Relaxed structures from a DFT study of O at the coincidence interface of Rh(111) with Ti-terminated TiN(111)

They can include metastable forms and reference structures, such as a clean host or a free molecule. Learned potentials proposed many of the starting structures, and made any amorphous part.

A slab (N39ORh96Ti52, net moment 10.3 μB), relaxed in r2SCAN with the first 42 atoms held:
188
Lattice="10.7495 0 0 -5.3747 9.3093 0 0 0 33.36" pbc="T T F"
N -0.822 3.368 12.535
N 2.042 4.051 12.544
N -2.903 5.515 12.544
N -0.008 6.21 12.513
N 2.861 6.926 12.535
N -2.062 8.337 12.535
N 0.837 9.066 12.544
N 9.095 0.505 12.559
N 1.25 1.18 12.559
N 4.157 1.887 12.59
N 7.029 2.67 12.59
N 4.915 4.766 12.59
N 5.756 7.637 12.559
Ti 10.742 0.004 13.714
Ti 2.906 0.68 13.732
Ti 5.868 1.401 13.734
Ti 8.7 2.19 13.732
Ti 0.792 2.842 13.739
Ti 3.639 3.526 13.734
Ti 6.594 4.394 13.734
Ti -1.244 5.057 13.727
Ti 1.609 5.716 13.727
Ti 4.495 6.453 13.732
Ti -3.324 7.202 13.739
Ti -0.388 7.858 13.727
Ti 2.509 8.586 13.739
Rh -0.04 1.537 15.825
Rh -0.008 6.21 15.833
Rh 4.056 8.519 15.825
Rh -4.039 8.576 15.825
Rh 8.003 1.464 15.874
Rh 2.625 1.646 15.874
Rh -1.332 3.81 15.857
Rh 1.386 3.95 15.861
Rh -2.662 6.133 15.861
Rh 5.472 6.212 15.874
Rh 2.733 6.264 15.857
Rh 1.253 8.548 15.861
Rh -1.425 8.557 15.857
Rh 5.28 1.582 15.988
Rh 6.731 3.795 15.988
Rh 4.089 3.945 15.988
O 4.125 8.12 5.319
Ti 4.516 6.538 6.439
Ti 2.561 8.574 6.438
Ti 5.3 9.249 6.436
Ti 2.872 0.709 6.505
Ti 5.797 1.431 6.51
Ti 8.671 2.161 6.519
Ti 0.806 2.846 6.505
Ti 3.71 3.603 6.509
Ti 6.594 4.322 6.511
Ti -1.249 5.015 6.503
Ti 1.641 5.728 6.518
Ti -3.309 7.163 6.518
Ti -0.399 7.882 6.505
N 4.545 0.245 7.623
N 7.439 0.96 7.629
N -0.424 1.666 7.627
N 2.474 2.385 7.622
N 5.363 3.111 7.626
N 8.253 3.828 7.628
N 0.406 4.53 7.624
N 3.3 5.26 7.63
N 6.184 5.979 7.629
N -1.657 6.691 7.624
N 1.243 7.407 7.626
N -3.734 8.832 7.626
N 4.125 8.121 7.767
Ti 1.227 1.186 8.826
Ti 4.13 1.913 8.842
Ti -0.843 3.354 8.842
Ti 2.05 4.046 8.841
Ti 4.946 4.787 8.836
Ti -2.897 5.499 8.842
Ti -0.011 6.202 8.837
Ti -2.058 8.358 8.841
Ti 0.835 9.075 8.827
Ti 9.08 0.505 8.855
Ti 7.014 2.647 8.85
Ti 2.872 6.907 8.855
Ti 5.799 7.638 8.854
N 10.743 0.006 10.1
N 2.889 0.715 10.094
N 5.783 1.44 10.102
N 8.673 2.162 10.101
N 0.824 2.861 10.091
N 3.715 3.581 10.101
N 6.599 4.304 10.104
N -1.249 5.017 10.092
N 1.644 5.728 10.091
N 4.534 6.446 10.102
N -3.316 7.163 10.096
N -0.417 7.884 10.087
N 2.47 8.605 10.098
Ti -0.406 1.68 11.344
Ti 4.117 8.126 11.34
Ti -3.727 8.827 11.345
Ti 4.551 0.239 11.358
Ti 7.444 0.972 11.361
Ti 2.478 2.374 11.357
Ti 5.366 3.107 11.384
Ti 8.261 3.834 11.359
Ti 0.414 4.541 11.351
Ti 3.29 5.246 11.362
Ti 6.175 5.972 11.361
Ti -1.668 6.681 11.351
Ti 1.226 7.415 11.353
Rh 1.329 0.795 18.114
Rh 6.672 0.758 18.148
Rh 9.39 0.765 18.114
Rh 0.009 3.122 18.119
Rh 2.682 3.153 18.148
Rh -1.328 5.418 18.137
Rh 6.751 5.411 18.148
Rh 1.34 5.462 18.137
Rh -2.689 7.74 18.119
Rh -0.032 7.751 18.137
Rh 2.659 7.768 18.119
Rh 5.386 7.762 18.114
Rh 3.984 0.774 18.155
Rh 5.368 3.107 18.191
Rh 8.081 3.075 18.155
Rh 4.04 5.473 18.155
Rh 5.35 0.002 20.332
Rh 8.053 0.006 20.318
Rh 10.743 0.004 20.309
Rh -1.338 2.32 20.32
Rh 1.341 2.332 20.318
Rh 4.016 2.335 20.34
Rh 6.713 2.322 20.34
Rh 8.067 4.643 20.332
Rh 0.004 4.655 20.323
Rh 2.689 4.675 20.331
Rh 5.376 4.663 20.34
Rh -1.357 6.978 20.323
Rh 1.335 6.996 20.323
Rh 4.029 7.001 20.32
Rh 6.712 6.982 20.318
Rh -2.709 9.308 20.32
Rh -0.002 1.552 22.526
Rh 2.679 1.552 22.529
Rh 5.369 1.553 22.532
Rh 8.063 1.552 22.529
Rh -1.343 3.88 22.524
Rh 1.34 3.883 22.523
Rh 4.026 3.885 22.532
Rh 6.717 3.881 22.532
Rh -2.691 6.209 22.523
Rh -0.004 6.21 22.52
Rh 2.683 6.214 22.524
Rh 5.371 6.215 22.529
Rh -4.038 8.536 22.526
Rh -1.352 8.535 22.524
Rh 1.339 8.537 22.523
Rh 4.028 8.54 22.526
Rh 1.336 0.778 24.71
Rh 4.023 0.778 24.706
Rh 6.712 0.778 24.705
Rh 9.401 0.779 24.71
Rh -0.004 3.106 24.706
Rh 2.68 3.106 24.705
Rh 5.368 3.107 24.707
Rh 8.058 3.105 24.706
Rh -1.349 5.432 24.703
Rh 1.338 5.435 24.703
Rh 4.025 5.436 24.706
Rh 6.712 5.434 24.706
Rh -2.696 7.76 24.706
Rh -0.008 7.76 24.703
Rh 2.68 7.763 24.706
Rh 5.368 7.762 24.71
Rh -0.002 0.003 26.864
Rh 2.685 0.001 26.862
Rh 5.372 0.002 26.859
Rh 8.059 0.005 26.862
Rh -1.344 2.331 26.861
Rh 1.344 2.33 26.862
Rh 4.03 2.329 26.861
Rh 6.717 2.331 26.861
Rh -2.689 4.657 26.859
Rh -0.001 4.658 26.858
Rh 2.685 4.658 26.859
Rh 5.372 4.658 26.861
Rh -1.346 6.984 26.858
Rh 1.341 6.986 26.858
Rh 4.028 6.986 26.862
Rh 6.715 6.984 26.862

A slab (N39ORh96Ti52, net moment 10.3 μB), relaxed in r2SCAN with the first 42 atoms held:
188
Lattice="10.7495 0 0 -5.3747 9.3093 0 0 0 33.36" pbc="T T F"
N -0.822 3.368 12.535
N 2.042 4.051 12.544
N -2.903 5.515 12.544
N -0.008 6.21 12.513
N 2.861 6.926 12.535
N -2.062 8.337 12.535
N 0.837 9.066 12.544
N 9.095 0.505 12.559
N 1.25 1.18 12.559
N 4.157 1.887 12.59
N 7.029 2.67 12.59
N 4.915 4.766 12.59
N 5.756 7.637 12.559
Ti 10.742 0.004 13.714
Ti 2.906 0.68 13.732
Ti 5.868 1.401 13.734
Ti 8.7 2.19 13.732
Ti 0.792 2.842 13.739
Ti 3.639 3.526 13.734
Ti 6.594 4.394 13.734
Ti -1.244 5.057 13.727
Ti 1.609 5.716 13.727
Ti 4.495 6.453 13.732
Ti -3.324 7.202 13.739
Ti -0.388 7.858 13.727
Ti 2.509 8.586 13.739
Rh -0.04 1.537 15.825
Rh -0.008 6.21 15.833
Rh 4.056 8.519 15.825
Rh -4.039 8.576 15.825
Rh 8.003 1.464 15.874
Rh 2.625 1.646 15.874
Rh -1.332 3.81 15.857
Rh 1.386 3.95 15.861
Rh -2.662 6.133 15.861
Rh 5.472 6.212 15.874
Rh 2.733 6.264 15.857
Rh 1.253 8.548 15.861
Rh -1.425 8.557 15.857
Rh 5.28 1.582 15.988
Rh 6.731 3.795 15.988
Rh 4.089 3.945 15.988
Ti 10.741 0.005 6.5
Ti 2.886 0.721 6.504
Ti 5.779 1.438 6.508
Ti 8.673 2.153 6.504
Ti 0.819 2.868 6.503
Ti 3.713 3.585 6.508
Ti 6.606 4.3 6.508
Ti -1.249 5.016 6.503
Ti 1.647 5.734 6.503
Ti 4.54 6.449 6.504
Ti -3.317 7.165 6.503
Ti -0.423 7.883 6.503
Ti 2.472 8.599 6.503
N 4.54 0.244 7.633
N 7.434 0.962 7.633
N -0.42 1.676 7.63
N 2.475 2.39 7.633
N 5.367 3.107 7.637
N 8.26 3.824 7.633
N 0.407 4.538 7.63
N 3.3 5.255 7.633
N 6.191 5.971 7.633
N -1.663 6.688 7.63
N 1.233 7.406 7.63
N 4.125 8.121 7.63
N -3.729 8.835 7.63
Ti 9.088 0.484 8.842
Ti 1.235 1.196 8.842
Ti -0.837 3.348 8.843
Ti 2.059 4.058 8.843
Ti -2.905 5.497 8.843
Ti -0.008 6.211 8.838
Ti 2.886 6.925 8.843
Ti 5.778 7.642 8.842
Ti -2.073 8.36 8.843
Ti 0.823 9.077 8.843
Ti 4.13 1.913 8.851
Ti 7.02 2.633 8.851
Ti 4.952 4.776 8.851
N 10.742 0.004 10.095
N 2.889 0.716 10.098
N 5.783 1.44 10.106
N 8.677 2.158 10.098
N 0.825 2.866 10.093
N 3.715 3.581 10.106
N 6.603 4.301 10.106
N -1.249 5.017 10.088
N 1.646 5.733 10.089
N 4.534 6.449 10.098
N -3.321 7.162 10.093
N -0.421 7.882 10.089
N 2.472 8.604 10.093
Ti -0.411 1.68 11.342
Ti 4.117 8.126 11.342
Ti -3.729 8.825 11.342
Ti 4.551 0.237 11.36
Ti 7.446 0.971 11.359
Ti 2.477 2.375 11.359
Ti 5.367 3.107 11.387
Ti 8.26 3.836 11.36
Ti 0.413 4.539 11.351
Ti 3.289 5.249 11.361
Ti 6.177 5.977 11.359
Ti -1.665 6.681 11.352
Ti 1.228 7.411 11.352
Rh 1.326 0.797 18.112
Rh 6.67 0.76 18.149
Rh 9.389 0.767 18.113
Rh 0.007 3.124 18.118
Rh 2.68 3.155 18.148
Rh -1.33 5.42 18.141
Rh 6.748 5.413 18.15
Rh 1.337 5.464 18.14
Rh -2.691 7.742 18.118
Rh -0.034 7.753 18.14
Rh 2.658 7.77 18.117
Rh 5.383 7.764 18.113
Rh 3.982 0.777 18.155
Rh 5.367 3.109 18.19
Rh 8.079 3.077 18.155
Rh 4.038 5.474 18.155
Rh 2.662 0.004 20.32
Rh 5.347 0.009 20.332
Rh 8.05 0.01 20.317
Rh 10.74 0.007 20.308
Rh 1.339 2.334 20.317
Rh 4.014 2.338 20.341
Rh 6.71 2.325 20.341
Rh 9.408 2.322 20.32
Rh 8.061 4.645 20.333
Rh 0.001 4.656 20.324
Rh 2.689 4.676 20.332
Rh 5.374 4.666 20.341
Rh -1.363 6.983 20.324
Rh 1.333 7 20.324
Rh 4.027 7.004 20.319
Rh 6.707 6.986 20.318
Rh -0.006 1.557 22.525
Rh 2.675 1.556 22.532
Rh 5.365 1.551 22.532
Rh 8.059 1.556 22.531
Rh -1.344 3.884 22.52
Rh 1.333 3.887 22.52
Rh 4.017 3.892 22.532
Rh 6.718 3.888 22.532
Rh -2.694 6.216 22.52
Rh -0.008 6.214 22.524
Rh 2.678 6.221 22.52
Rh 5.366 6.219 22.531
Rh -4.041 8.54 22.526
Rh -1.358 8.537 22.52
Rh 1.337 8.538 22.52
Rh 4.024 8.543 22.524
Rh 1.334 0.783 24.705
Rh 4.023 0.792 24.716
Rh 6.705 0.793 24.715
Rh 9.395 0.785 24.704
Rh -0.008 3.107 24.706
Rh 2.687 3.109 24.715
Rh 5.365 3.111 24.673
Rh 8.044 3.109 24.714
Rh -1.357 5.435 24.693
Rh 1.337 5.437 24.692
Rh 4.028 5.432 24.715
Rh 6.702 5.431 24.714
Rh -2.702 7.766 24.706
Rh -0.013 7.769 24.692
Rh 2.679 7.769 24.705
Rh 5.363 7.765 24.705
Rh -2.652 4.687 26.849
Rh 2.639 4.688 26.849
Rh -0.008 9.268 26.849
Rh 2.678 0.008 26.863
Rh 8.058 0.011 26.864
Rh 10.743 0.009 26.86
Rh 1.338 2.334 26.864
Rh 3.988 2.314 26.945
Rh 6.748 2.315 26.942
Rh 9.401 2.333 26.863
Rh -0.006 4.662 26.85
Rh 5.368 4.706 26.945
Rh -1.352 6.99 26.851
Rh 1.336 6.991 26.85
Rh 4.025 6.993 26.863
Rh 6.707 6.992 26.864
O 5.369 3.113 28.108

A slab (N39ORh96Ti52, net moment 8.5 μB), relaxed in r2SCAN with the first 42 atoms held:
188
Lattice="10.7495 0 0 -5.3747 9.3093 0 0 0 33.36" pbc="T T F"
N -0.822 3.368 12.535
N 2.042 4.051 12.544
N -2.903 5.515 12.544
N -0.008 6.21 12.513
N 2.861 6.926 12.535
N -2.062 8.337 12.535
N 0.837 9.066 12.544
N 9.095 0.505 12.559
N 1.25 1.18 12.559
N 4.157 1.887 12.59
N 7.029 2.67 12.59
N 4.915 4.766 12.59
N 5.756 7.637 12.559
Ti 10.742 0.004 13.714
Ti 2.906 0.68 13.732
Ti 5.868 1.401 13.734
Ti 8.7 2.19 13.732
Ti 0.792 2.842 13.739
Ti 3.639 3.526 13.734
Ti 6.594 4.394 13.734
Ti -1.244 5.057 13.727
Ti 1.609 5.716 13.727
Ti 4.495 6.453 13.732
Ti -3.324 7.202 13.739
Ti -0.388 7.858 13.727
Ti 2.509 8.586 13.739
Rh -0.04 1.537 15.825
Rh -0.008 6.21 15.833
Rh 4.056 8.519 15.825
Rh -4.039 8.576 15.825
Rh 8.003 1.464 15.874
Rh 2.625 1.646 15.874
Rh -1.332 3.81 15.857
Rh 1.386 3.95 15.861
Rh -2.662 6.133 15.861
Rh 5.472 6.212 15.874
Rh 2.733 6.264 15.857
Rh 1.253 8.548 15.861
Rh -1.425 8.557 15.857
Rh 5.28 1.582 15.988
Rh 6.731 3.795 15.988
Rh 4.089 3.945 15.988
Ti 10.741 0.005 6.5
Ti 2.886 0.721 6.504
Ti 5.779 1.438 6.508
Ti 8.673 2.153 6.504
Ti 0.819 2.868 6.503
Ti 3.713 3.585 6.508
Ti 6.606 4.3 6.508
Ti -1.249 5.016 6.503
Ti 1.647 5.734 6.503
Ti 4.54 6.449 6.504
Ti -3.317 7.165 6.503
Ti -0.423 7.883 6.503
Ti 2.472 8.599 6.503
N 4.541 0.244 7.633
N 7.434 0.962 7.633
N -0.42 1.676 7.63
N 2.475 2.39 7.633
N 5.367 3.107 7.636
N 8.26 3.824 7.633
N 0.407 4.538 7.63
N 3.3 5.255 7.633
N 6.191 5.971 7.633
N -1.663 6.688 7.629
N 1.233 7.406 7.63
N 4.125 8.121 7.63
N -3.729 8.835 7.63
Ti 9.088 0.484 8.842
Ti 1.235 1.196 8.842
Ti -0.837 3.348 8.843
Ti 2.059 4.058 8.843
Ti -2.905 5.497 8.843
Ti -0.008 6.211 8.838
Ti 2.886 6.924 8.843
Ti 5.778 7.642 8.842
Ti -2.073 8.36 8.843
Ti 0.823 9.077 8.843
Ti 4.13 1.913 8.851
Ti 7.02 2.633 8.851
Ti 4.952 4.776 8.851
N 10.742 0.004 10.096
N 2.889 0.716 10.098
N 5.783 1.44 10.106
N 8.677 2.158 10.098
N 0.825 2.866 10.093
N 3.715 3.581 10.106
N 6.603 4.301 10.106
N -1.249 5.017 10.088
N 1.646 5.733 10.089
N 4.534 6.449 10.098
N -3.321 7.162 10.093
N -0.421 7.882 10.089
N 2.472 8.604 10.093
Ti -0.411 1.68 11.343
Ti 4.117 8.126 11.343
Ti -3.729 8.825 11.343
Ti 4.551 0.238 11.36
Ti 7.446 0.971 11.36
Ti 2.477 2.375 11.36
Ti 5.367 3.107 11.387
Ti 8.26 3.836 11.36
Ti 0.413 4.54 11.351
Ti 3.289 5.249 11.36
Ti 6.177 5.977 11.359
Ti -1.665 6.681 11.352
Ti 1.228 7.411 11.351
Rh 1.327 0.795 18.114
Rh 6.671 0.757 18.148
Rh 9.389 0.766 18.114
Rh 0.007 3.122 18.12
Rh 2.68 3.152 18.147
Rh -1.33 5.417 18.138
Rh 6.75 5.41 18.148
Rh 1.338 5.461 18.136
Rh -2.69 7.74 18.119
Rh -0.033 7.75 18.136
Rh 2.661 7.767 18.121
Rh 5.383 7.76 18.116
Rh 3.982 0.774 18.153
Rh 5.367 3.106 18.19
Rh 8.08 3.074 18.155
Rh 4.039 5.474 18.157
Rh -0.006 0.009 20.308
Rh 5.346 0.002 20.33
Rh 8.048 0.011 20.318
Rh -1.341 2.321 20.323
Rh 1.339 2.332 20.318
Rh 4.014 2.333 20.339
Rh 6.711 2.321 20.341
Rh 8.066 4.642 20.334
Rh 0.001 4.654 20.326
Rh 2.683 4.669 20.329
Rh 5.379 4.658 20.34
Rh -1.359 6.978 20.323
Rh 1.326 6.995 20.321
Rh 4.027 7.001 20.316
Rh 6.716 6.979 20.317
Rh -2.711 9.308 20.319
Rh -0.008 1.548 22.532
Rh 8.062 1.548 22.536
Rh 2.675 1.552 22.527
Rh 5.367 1.553 22.53
Rh -1.347 3.88 22.524
Rh 1.341 3.888 22.53
Rh 4.023 3.887 22.53
Rh 6.711 3.886 22.539
Rh -2.7 6.209 22.53
Rh -0.001 6.21 22.527
Rh 2.69 6.219 22.505
Rh 5.359 6.22 22.511
Rh -4.043 8.535 22.524
Rh -1.355 8.533 22.523
Rh 1.338 8.536 22.521
Rh 4.025 8.53 22.508
Rh 1.331 0.778 24.707
Rh 4.02 0.778 24.698
Rh 6.712 0.778 24.701
Rh 9.398 0.793 24.729
Rh -0.01 3.108 24.696
Rh 2.675 3.108 24.703
Rh 5.367 3.109 24.704
Rh 8.057 3.106 24.699
Rh -1.353 5.43 24.694
Rh 1.323 5.428 24.722
Rh 4.022 5.439 24.698
Rh 6.722 5.427 24.725
Rh -2.701 7.757 24.701
Rh -0.01 7.758 24.701
Rh 2.68 7.761 24.698
Rh 5.362 7.762 24.702
Rh 5.374 0 26.856
Rh 8.059 0.01 26.856
Rh 10.74 0.009 26.86
Rh 1.389 2.301 26.856
Rh 4.026 2.336 26.857
Rh 6.663 2.302 26.854
Rh 0.022 4.672 26.946
Rh 2.675 4.658 26.855
Rh 5.375 4.658 26.856
Rh -1.35 7.041 26.851
Rh 1.334 6.98 26.854
Rh 4.024 6.986 26.853
Rh 6.714 6.978 26.856
Rh -2.699 9.307 26.857
Rh 9.401 2.302 26.952
Rh 8.032 4.672 26.952
O -1.346 3.884 28.142
